Relaxed structures: P-62m TaN(10-10) on Ccce AuSn4(001)

8 cells of TaN(10-10) on 3 of AuSn4(001), with [1-213] along [310]; the film is strained by −0.2% and −4.0% in the plane and +1.8% along its normal. The learned potential PET-MAD placed the film on the substrate, for up to three pairs of terminations. DFT then relaxed up to 6 Å on each side of the interface, with the rest of the substrate held and the rest of the film rigid, and the same atoms of each slab alone.

The strained slab of P-62m TaN(10-10) alone (72 N and 72 Ta atoms), relaxed in r2SCAN+rVV10:
144
Lattice="9.7989 5.9015 0 -9.7989 5.9015 0 0 0 25.6" pbc="T T F"
Ta -1.588 1.55 6.728
Ta -4.038 3.025 6.728
Ta -6.488 4.501 6.728
Ta 3.311 4.5 6.728
Ta -8.937 5.976 6.728
Ta 0.862 5.976 6.728
Ta -1.588 7.451 6.728
Ta -4.038 8.927 6.728
N 3.809 2.502 6.871
N 1.359 3.977 6.871
N -1.091 5.452 6.871
N 8.708 5.452 6.871
N -3.541 6.928 6.871
N 6.258 6.928 6.871
N 3.809 8.403 6.871
N 1.359 9.878 6.871
N 0.173 1.788 7.787
N -2.277 3.263 7.787
N -4.726 4.739 7.787
N 5.072 4.739 7.787
N -7.176 6.214 7.787
N 2.623 6.214 7.787
N 0.173 7.689 7.787
N -2.277 9.165 7.787
Ta 2.137 2.383 8.151
Ta -0.313 3.858 8.151
Ta -2.763 5.334 8.151
Ta 7.036 5.334 8.151
Ta -5.212 6.809 8.151
Ta 4.586 6.809 8.151
Ta 2.137 8.284 8.152
Ta -0.313 9.76 8.152
Ta -0.3 0.938 9.619
Ta -2.75 2.413 9.619
Ta -5.2 3.889 9.619
Ta 4.599 3.889 9.619
Ta -7.649 5.364 9.619
Ta 2.15 5.364 9.619
Ta -0.3 6.84 9.619
Ta -2.75 8.315 9.619
N 1.182 3.595 9.654
N -1.267 5.071 9.654
N -3.717 6.546 9.654
N 6.082 6.546 9.654
N -6.167 8.021 9.654
N 3.632 8.021 9.654
N 1.182 9.497 9.654
N -1.267 10.972 9.654
Ta 2.144 2.392 11.163
Ta -0.306 3.867 11.163
Ta -2.756 5.343 11.163
Ta 7.043 5.343 11.163
Ta -5.205 6.818 11.163
Ta 4.594 6.818 11.163
Ta 2.144 8.293 11.163
Ta -0.306 9.769 11.163
N 0.159 1.773 11.428
N -2.291 3.248 11.428
N -4.74 4.724 11.428
N 5.059 4.724 11.428
N -7.19 6.199 11.428
N 2.609 6.199 11.428
N 0.159 7.674 11.428
N -2.291 9.15 11.428
N 3.838 2.507 12.411
N 1.389 3.982 12.411
N -1.061 5.458 12.411
N 8.738 5.458 12.411
N -3.511 6.933 12.411
N 6.288 6.933 12.411
N 3.838 8.409 12.411
N 1.389 9.884 12.411
Ta -1.53 1.662 12.698
Ta -3.98 3.138 12.698
Ta -6.429 4.613 12.698
Ta 3.37 4.613 12.698
Ta -8.879 6.088 12.698
Ta 0.92 6.088 12.698
Ta -1.53 7.564 12.698
Ta -3.98 9.039 12.698
N -0.041 1.39 14.22
N -2.49 2.865 14.22
Ta 0.925 3.142 14.206
N -4.94 4.341 14.22
N 4.859 4.341 14.22
Ta -1.525 4.618 14.206
N -7.39 5.816 14.22
N 2.409 5.816 14.22
Ta -3.974 6.093 14.206
Ta 5.825 6.093 14.206
N -0.041 7.291 14.22
Ta -6.424 7.568 14.206
Ta 3.375 7.568 14.206
N -2.49 8.767 14.22
Ta 0.925 9.044 14.206
Ta -1.525 10.519 14.206
Ta -1.537 1.645 15.733
Ta -3.987 3.12 15.733
Ta -6.437 4.596 15.733
Ta 3.362 4.596 15.733
Ta -8.886 6.071 15.733
Ta 0.912 6.071 15.733
Ta -1.537 7.546 15.733
Ta -3.987 9.022 15.733
N 3.824 2.492 15.988
N 1.374 3.968 15.988
N -1.075 5.443 15.988
N 8.724 5.443 15.988
N -3.525 6.919 15.988
N 6.274 6.918 15.988
N 3.824 8.394 15.988
N 1.374 9.869 15.988
N 0.138 1.736 17.068
N -2.312 3.212 17.068
N -4.762 4.687 17.068
N 5.037 4.687 17.068
N -7.212 6.162 17.068
N 2.587 6.162 17.068
N 0.137 7.638 17.068
N -2.312 9.113 17.068
Ta 2.156 2.42 17.308
Ta -0.294 3.896 17.308
Ta -2.744 5.371 17.308
Ta 7.055 5.371 17.308
Ta -5.193 6.846 17.308
Ta 4.606 6.846 17.308
Ta 2.156 8.322 17.308
Ta -0.294 9.797 17.308
N 1.24 3.689 18.692
N -1.21 5.165 18.692
N -3.659 6.64 18.692
N 6.14 6.64 18.692
N -6.109 8.115 18.692
N 3.69 8.115 18.692
N 1.24 9.591 18.692
N -1.21 11.066 18.692
Ta -0.321 0.92 18.832
Ta -2.77 2.395 18.832
Ta -5.22 3.871 18.832
Ta 4.579 3.871 18.832
Ta -7.67 5.346 18.832
Ta 2.129 5.346 18.832
Ta -0.321 6.822 18.832
Ta -2.77 8.297 18.832

The interface (12 Au, 72 N, 48 Sn and 72 Ta atoms), relaxed in r2SCAN+rVV10:
204
Lattice="9.7989 5.9015 0 -9.7989 5.9015 0 0 0 40.32" pbc="T T F"
Sn -1.249 1.385 7.309
Sn -2.001 4.513 7.318
Sn 4.531 4.513 7.318
Sn -4.515 7.287 7.309
Sn 2.018 7.287 7.309
Sn 1.265 10.415 7.318
Au -6.528 5.909 8.531
Au 0.005 5.909 8.531
Au 6.537 5.909 8.531
Sn 1.023 1.556 9.226
Sn -4.283 4.354 9.224
Sn 2.25 4.354 9.224
Sn -2.243 7.458 9.226
Sn 4.289 7.458 9.226
Sn -1.017 10.255 9.224
Sn -2.091 1.577 10.493
Sn -1.173 4.329 10.485
Sn 5.359 4.329 10.485
Sn -5.357 7.479 10.493
Sn 1.175 7.479 10.493
Sn 2.093 10.23 10.485
Au 0 0.001 11.509
Au -3.266 5.902 11.509
Au 3.266 5.902 11.509
Sn 2.198 1.545 12.577
Sn -5.464 4.356 12.577
Sn 1.068 4.356 12.577
Sn -1.068 7.447 12.577
Sn 5.464 7.447 12.577
Sn -2.198 10.258 12.577
Sn -1.068 1.545 13.673
Sn -2.198 4.356 13.673
Sn 4.335 4.356 13.673
Sn -4.335 7.447 13.673
Sn 2.198 7.447 13.673
Sn 1.068 10.258 13.673
Au 6.53 5.892 14.592
Au 0.051 5.868 14.709
Au -6.529 5.966 14.704
Sn 1.162 1.812 15.74
Sn 4.465 7.348 15.733
Sn -1.919 7.582 15.728
Sn -1.152 10.439 15.713
Sn -4.5 4.379 15.85
Sn 2.23 4.618 15.934
Sn 1.968 9.78 16.527
Sn -1.615 4.598 16.962
Sn 5.657 3.906 17.086
Sn -5.779 7.287 17.139
Au -9.513 5.955 17.615
Sn 1.494 7.332 18.257
Sn -1.635 1.838 18.434
Au -3.955 5.494 18.536
Sn 4.147 9.052 18.54
Au 3.104 4.701 18.624
Sn 5.472 6.452 18.594
Sn -2.323 7.887 18.738
Sn 0.267 4.467 19.243
Sn -7.3 6.011 19.426
Sn -0.274 9.983 19.404
Ta -0.103 7.544 20.928
Ta 2.359 9.051 20.938
Ta -0.183 1.952 20.992
Ta 2.305 3.366 21.004
Ta -4.963 4.582 20.988
Ta 4.741 4.824 20.963
Ta -2.54 6.07 20.961
Ta 7.165 6.394 20.992
N -6.602 7.531 21.049
N -1.696 10.573 21.05
N -4.015 2.898 21.12
N -1.56 4.393 21.092
N 0.863 5.838 21.09
N -9.038 6.149 21.107
N 3.3 7.367 21.116
N -4.134 9.026 21.053
Ta -5.056 7.762 22.422
Ta -2.62 9.244 22.418
Ta -2.59 3.288 22.543
Ta 2.307 6.242 22.52
Ta -7.506 6.283 22.51
Ta 4.745 7.719 22.539
Ta -0.155 10.726 22.466
Ta -0.142 4.756 22.576
N -5.51 5.61 22.702
N -3.063 7.085 22.68
N -0.614 8.565 22.667
N 1.834 10.04 22.698
N -0.601 2.662 22.834
N 1.853 4.128 22.821
N 4.297 5.596 22.792
N 6.744 7.091 22.829
N 0.621 0.455 23.806
N 3.085 1.932 23.791
N -4.296 3.433 23.813
N 5.533 3.401 23.776
N -1.849 4.917 23.81
N 7.975 4.881 23.779
N 0.603 6.388 23.8
N 3.046 7.854 23.809
Ta -6.28 4.038 24.024
Ta -3.833 5.525 24.017
Ta -1.388 7.007 24.009
Ta 1.063 8.472 24.011
Ta -1.357 1.062 24.082
Ta 1.099 2.537 24.087
Ta 3.549 4.011 24.065
Ta 5.993 5.484 24.063
N -0.411 8.186 25.549
N -0.408 2.285 25.581
Ta -3.828 2.573 25.578
N 2.047 3.76 25.576
Ta -1.38 4.051 25.579
N -5.308 5.234 25.554
N 4.495 5.228 25.569
Ta -8.723 5.512 25.581
Ta 1.072 5.527 25.574
N -2.859 6.714 25.552
N 6.94 6.704 25.576
Ta -6.27 6.994 25.575
Ta 3.519 6.995 25.576
Ta -3.822 8.471 25.569
N 2.04 9.655 25.553
Ta -1.374 9.945 25.569
Ta -1.377 1.098 27.08
Ta 1.073 2.573 27.08
Ta -6.277 4.048 27.08
Ta 3.522 4.048 27.08
Ta -3.827 5.524 27.08
Ta 5.972 5.524 27.08
Ta -1.377 6.999 27.08
Ta 1.072 8.475 27.08
N 0.605 0.467 27.367
N 3.055 1.942 27.367
N -4.294 3.417 27.367
N 5.505 3.418 27.367
N -1.844 4.893 27.367
N 7.955 4.893 27.367
N 0.605 6.368 27.367
N 3.055 7.844 27.367
N -0.62 2.679 28.334
N 1.829 4.154 28.334
N -5.52 5.63 28.334
N 4.279 5.63 28.334
N -3.07 7.105 28.334
N 6.729 7.105 28.334
N -0.62 8.58 28.334
N 1.829 10.056 28.334
Ta -2.601 3.3 28.628
Ta -0.152 4.776 28.628
Ta -7.501 6.251 28.628
Ta 2.298 6.251 28.628
Ta -5.051 7.726 28.628
Ta 4.748 7.726 28.628
Ta -2.601 9.202 28.628
Ta -0.152 10.677 28.628
Ta -0.158 1.833 30.122
Ta 2.292 3.309 30.122
Ta -5.057 4.784 30.122
Ta 4.742 4.784 30.122
Ta -2.608 6.26 30.122
Ta 7.191 6.26 30.122
Ta -0.158 7.735 30.122
Ta 2.292 9.21 30.122
N -4.082 3.016 30.161
N -1.632 4.491 30.161
N -8.982 5.966 30.161
N 0.817 5.966 30.161
N -6.532 7.442 30.161
N 3.267 7.442 30.161
N -4.082 8.917 30.161
N -1.632 10.392 30.161
Ta -2.574 3.243 31.671
Ta -0.124 4.718 31.671
Ta -7.473 6.193 31.671
Ta 2.326 6.193 31.671
Ta -5.023 7.669 31.671
Ta 4.776 7.669 31.671
Ta -2.574 9.144 31.671
Ta -0.124 10.619 31.671
N -0.594 2.607 32.008
N 1.856 4.082 32.008
N -5.493 5.557 32.008
N 4.306 5.557 32.008
N -3.043 7.033 32.008
N 6.756 7.033 32.008
N -0.594 8.508 32.008
N 1.856 9.983 32.008
Ta -1.265 0.885 33.008
Ta 1.185 2.361 33.008
N -4.218 3.309 32.992
Ta -6.165 3.836 33.008
Ta 3.634 3.836 33.008
N -1.768 4.784 32.992
Ta -3.715 5.312 33.008
Ta 6.084 5.312 33.008
N -9.117 6.259 32.992
N 0.682 6.259 32.992
Ta -1.265 6.787 33.008
N -6.667 7.735 32.992
N 3.131 7.735 32.992
Ta 1.184 8.262 33.008
N -4.218 9.21 32.992
N -1.768 10.685 32.992

The strained slab of P-62m TaN(10-10) alone (72 N and 72 Ta atoms), relaxed in r2SCAN+rVV10:
144
Lattice="9.7989 5.9015 0 -9.7989 5.9015 0 0 0 25.6" pbc="T T F"
Ta -0.099 1.765 6.83
Ta 2.35 3.24 6.83
Ta -4.99 4.699 6.83
Ta 4.8 4.715 6.83
Ta -2.54 6.175 6.83
Ta 7.25 6.191 6.83
Ta -0.091 7.65 6.83
Ta 2.359 9.126 6.83
N -4.072 3.02 6.903
N -1.622 4.495 6.903
N -8.978 5.985 6.899
N 0.828 5.97 6.903
N 3.277 7.446 6.903
N -6.529 7.461 6.899
N -4.079 8.936 6.899
N -1.629 10.412 6.899
Ta -2.584 3.299 8.301
Ta -0.134 4.775 8.301
Ta -7.485 6.256 8.289
Ta 2.315 6.25 8.301
Ta -5.036 7.731 8.288
Ta 4.765 7.726 8.301
Ta -2.586 9.207 8.288
Ta -0.136 10.682 8.288
N -0.578 2.628 8.576
N 1.872 4.104 8.576
N -5.478 5.58 8.568
N 4.322 5.579 8.576
N -3.028 7.055 8.568
N 6.772 7.055 8.576
N -0.578 8.53 8.568
N 1.872 10.006 8.568
N 0.645 0.441 9.624
N 3.095 1.916 9.624
N -4.257 3.393 9.628
N 5.545 3.391 9.624
N -1.807 4.868 9.628
N 7.995 4.867 9.624
N 0.643 6.343 9.628
N 3.092 7.819 9.628
Ta -1.341 1.053 9.873
Ta 1.109 2.529 9.873
Ta -6.243 4.008 9.87
Ta 3.558 4.004 9.873
Ta -3.794 5.484 9.87
Ta 6.008 5.479 9.872
Ta -1.344 6.959 9.87
Ta 1.106 8.434 9.87
N -0.38 2.257 11.388
Ta -3.798 2.546 11.401
N 2.07 3.732 11.388
Ta -1.348 4.021 11.401
N -5.281 5.209 11.386
N 4.519 5.207 11.388
Ta -8.697 5.497 11.401
Ta 1.101 5.497 11.401
N -2.831 6.685 11.386
N 6.969 6.683 11.388
Ta -6.248 6.973 11.401
Ta 3.551 6.972 11.401
N -0.381 8.16 11.386
Ta -3.798 8.448 11.401
N 2.069 9.635 11.386
Ta -1.348 9.924 11.401
Ta -1.349 1.071 12.904
Ta 1.101 2.547 12.904
Ta -6.248 4.022 12.904
Ta 3.551 4.022 12.904
Ta -3.799 5.497 12.904
Ta 6 5.497 12.904
Ta -1.349 6.973 12.904
Ta 1.101 8.448 12.904
N 0.634 0.44 13.191
N 3.083 1.916 13.191
N -4.266 3.391 13.191
N 5.533 3.391 13.191
N -1.816 4.867 13.191
N 7.983 4.867 13.191
N 0.634 6.342 13.191
N 3.083 7.817 13.191
N -0.592 2.652 14.159
N 1.858 4.128 14.159
N -5.491 5.603 14.159
N 4.308 5.603 14.159
N -3.042 7.079 14.159
N 6.757 7.079 14.159
N -0.592 8.554 14.159
N 1.858 10.029 14.159
Ta -2.573 3.274 14.452
Ta -0.123 4.749 14.452
Ta -7.472 6.225 14.452
Ta 2.327 6.225 14.452
Ta -5.023 7.7 14.452
Ta 4.776 7.7 14.452
Ta -2.573 9.175 14.452
Ta -0.123 10.651 14.452
Ta -0.129 1.807 15.946
Ta 2.32 3.283 15.946
Ta -5.029 4.758 15.946
Ta 4.77 4.758 15.946
Ta -2.579 6.233 15.946
Ta 7.22 6.233 15.946
Ta -0.129 7.709 15.946
Ta 2.32 9.184 15.946
N -4.054 2.989 15.985
N -1.604 4.465 15.985
N -8.953 5.94 15.985
N 0.846 5.94 15.985
N -6.503 7.415 15.985
N 3.295 7.415 15.985
N -4.054 8.891 15.985
N -1.604 10.366 15.985
Ta -2.545 3.216 17.495
Ta -0.095 4.691 17.495
Ta -7.445 6.167 17.495
Ta 2.354 6.167 17.495
Ta -4.995 7.642 17.495
Ta 4.804 7.642 17.495
Ta -2.545 9.118 17.495
Ta -0.095 10.593 17.495
N -0.565 2.58 17.832
N 1.885 4.056 17.832
N -5.465 5.531 17.832
N 4.334 5.531 17.832
N -3.015 7.006 17.832
N 6.784 7.007 17.832
N -0.565 8.482 17.832
N 1.885 9.957 17.832
Ta -1.237 0.859 18.832
Ta 1.213 2.335 18.832
N -4.189 3.282 18.816
Ta -6.136 3.81 18.832
Ta 3.663 3.81 18.832
N -1.739 4.758 18.816
Ta -3.687 5.285 18.832
Ta 6.112 5.285 18.832
N -9.089 6.233 18.816
N 0.71 6.233 18.816
Ta -1.237 6.761 18.832
N -6.639 7.709 18.816
N 3.16 7.708 18.816
Ta 1.213 8.236 18.832
N -4.189 9.184 18.816
N -1.739 10.659 18.816

The strained slab of P-62m TaN(10-10) alone (72 N and 72 Ta atoms), relaxed in r2SCAN+rVV10:
144
Lattice="9.7989 5.9015 0 -9.7989 5.9015 0 0 0 25.92" pbc="T T F"
N 3.705 3.358 6.509
N 1.256 4.834 6.509
N -1.194 6.309 6.51
N 8.605 6.309 6.51
N -3.644 7.784 6.51
N 6.155 7.784 6.509
N 3.705 9.259 6.509
N 1.255 10.735 6.51
Ta 0.643 0.686 7.039
Ta -1.807 2.16 7.039
Ta -4.256 3.636 7.039
Ta 5.542 3.635 7.039
Ta -6.706 5.111 7.039
Ta 3.093 5.111 7.039
Ta 0.643 6.587 7.039
Ta -1.806 8.063 7.039
Ta 3.167 2.317 8.27
Ta 0.718 3.792 8.27
Ta -1.732 5.268 8.27
Ta 8.067 5.267 8.27
Ta -4.182 6.743 8.27
Ta 5.617 6.743 8.27
Ta 3.167 8.218 8.27
Ta 0.717 9.694 8.27
N -0.243 2.042 8.479
N -2.693 3.518 8.479
N -5.143 4.993 8.479
N 4.656 4.993 8.478
N -7.592 6.469 8.479
N 2.207 6.469 8.479
N -0.243 7.944 8.479
N -2.693 9.419 8.479
Ta 0.693 0.804 9.942
Ta -1.757 2.28 9.942
Ta -4.207 3.755 9.942
Ta 5.592 3.755 9.942
Ta -6.656 5.23 9.942
Ta 3.143 5.23 9.942
Ta 0.693 6.706 9.942
Ta -1.757 8.181 9.942
N 3.593 3.101 10.133
N 1.144 4.576 10.133
N -1.306 6.051 10.133
N 8.493 6.051 10.133
N -3.756 7.527 10.133
N 6.043 7.527 10.133
N 3.593 9.002 10.133
N 1.144 10.477 10.133
N -0.061 2.397 11.187
N -2.511 3.872 11.187
N -4.96 5.347 11.187
N 4.838 5.347 11.187
N -7.41 6.823 11.187
N 2.389 6.822 11.187
N -0.061 8.298 11.188
N -2.511 9.773 11.187
Ta 1.919 3.01 11.44
Ta -0.53 4.485 11.44
Ta -2.98 5.96 11.44
Ta 6.819 5.96 11.44
Ta -5.43 7.436 11.44
Ta 4.369 7.436 11.44
Ta 1.919 8.911 11.44
Ta -0.53 10.386 11.44
Ta -0.525 1.533 12.962
N 3.402 2.734 12.962
Ta -2.975 3.008 12.962
N 0.953 4.209 12.962
Ta -5.425 4.484 12.962
Ta 4.374 4.484 12.962
N -1.497 5.684 12.962
N 8.302 5.684 12.962
Ta -7.875 5.959 12.962
Ta 1.924 5.959 12.962
N -3.947 7.16 12.962
N 5.852 7.16 12.962
Ta -0.525 7.434 12.962
N 3.402 8.635 12.962
Ta -2.975 8.91 12.962
N 0.953 10.111 12.962
Ta 1.914 2.999 14.49
Ta -0.536 4.474 14.49
Ta -2.985 5.95 14.49
Ta 6.814 5.95 14.49
Ta -5.435 7.425 14.49
Ta 4.364 7.425 14.49
Ta 1.914 8.9 14.49
Ta -0.535 10.376 14.49
N -0.069 2.374 14.75
N -2.518 3.85 14.75
N -4.968 5.325 14.75
N 4.831 5.325 14.75
N -7.418 6.8 14.75
N 2.381 6.8 14.75
N -0.069 8.276 14.75
N -2.518 9.751 14.75
N 3.598 3.107 15.774
N 1.148 4.583 15.774
N -1.302 6.058 15.774
N 8.497 6.058 15.774
N -3.752 7.534 15.774
N 6.047 7.534 15.774
N 3.598 9.009 15.774
N 1.148 10.484 15.774
Ta 0.688 0.784 16
Ta -1.762 2.259 16
Ta -4.211 3.734 16
Ta 5.588 3.734 16
Ta -6.661 5.21 16
Ta 3.138 5.21 16
Ta 0.688 6.685 16
Ta -1.762 8.161 16
N -0.265 1.987 17.516
N -2.715 3.462 17.516
N -5.164 4.938 17.516
N 4.635 4.938 17.516
N -7.614 6.413 17.516
N 2.185 6.413 17.516
N -0.265 7.889 17.516
N -2.715 9.364 17.516
Ta 3.14 2.277 17.597
Ta 0.69 3.752 17.597
Ta -1.76 5.228 17.597
Ta 8.039 5.228 17.597
Ta -4.209 6.703 17.597
Ta 5.59 6.703 17.597
Ta 3.14 8.178 17.597
Ta 0.69 9.654 17.597
Ta 0.605 0.622 18.919
Ta -1.844 2.097 18.919
Ta -4.294 3.573 18.919
Ta 5.505 3.573 18.919
Ta -6.744 5.048 18.919
Ta 3.055 5.048 18.919
Ta 0.605 6.523 18.919
Ta -1.844 7.999 18.919
N 3.609 3.182 19.309
N 1.159 4.658 19.309
N -1.291 6.133 19.309
N 8.508 6.133 19.309
N -3.74 7.609 19.309
N 6.059 7.609 19.309
N 3.609 9.084 19.309
N 1.159 10.559 19.309
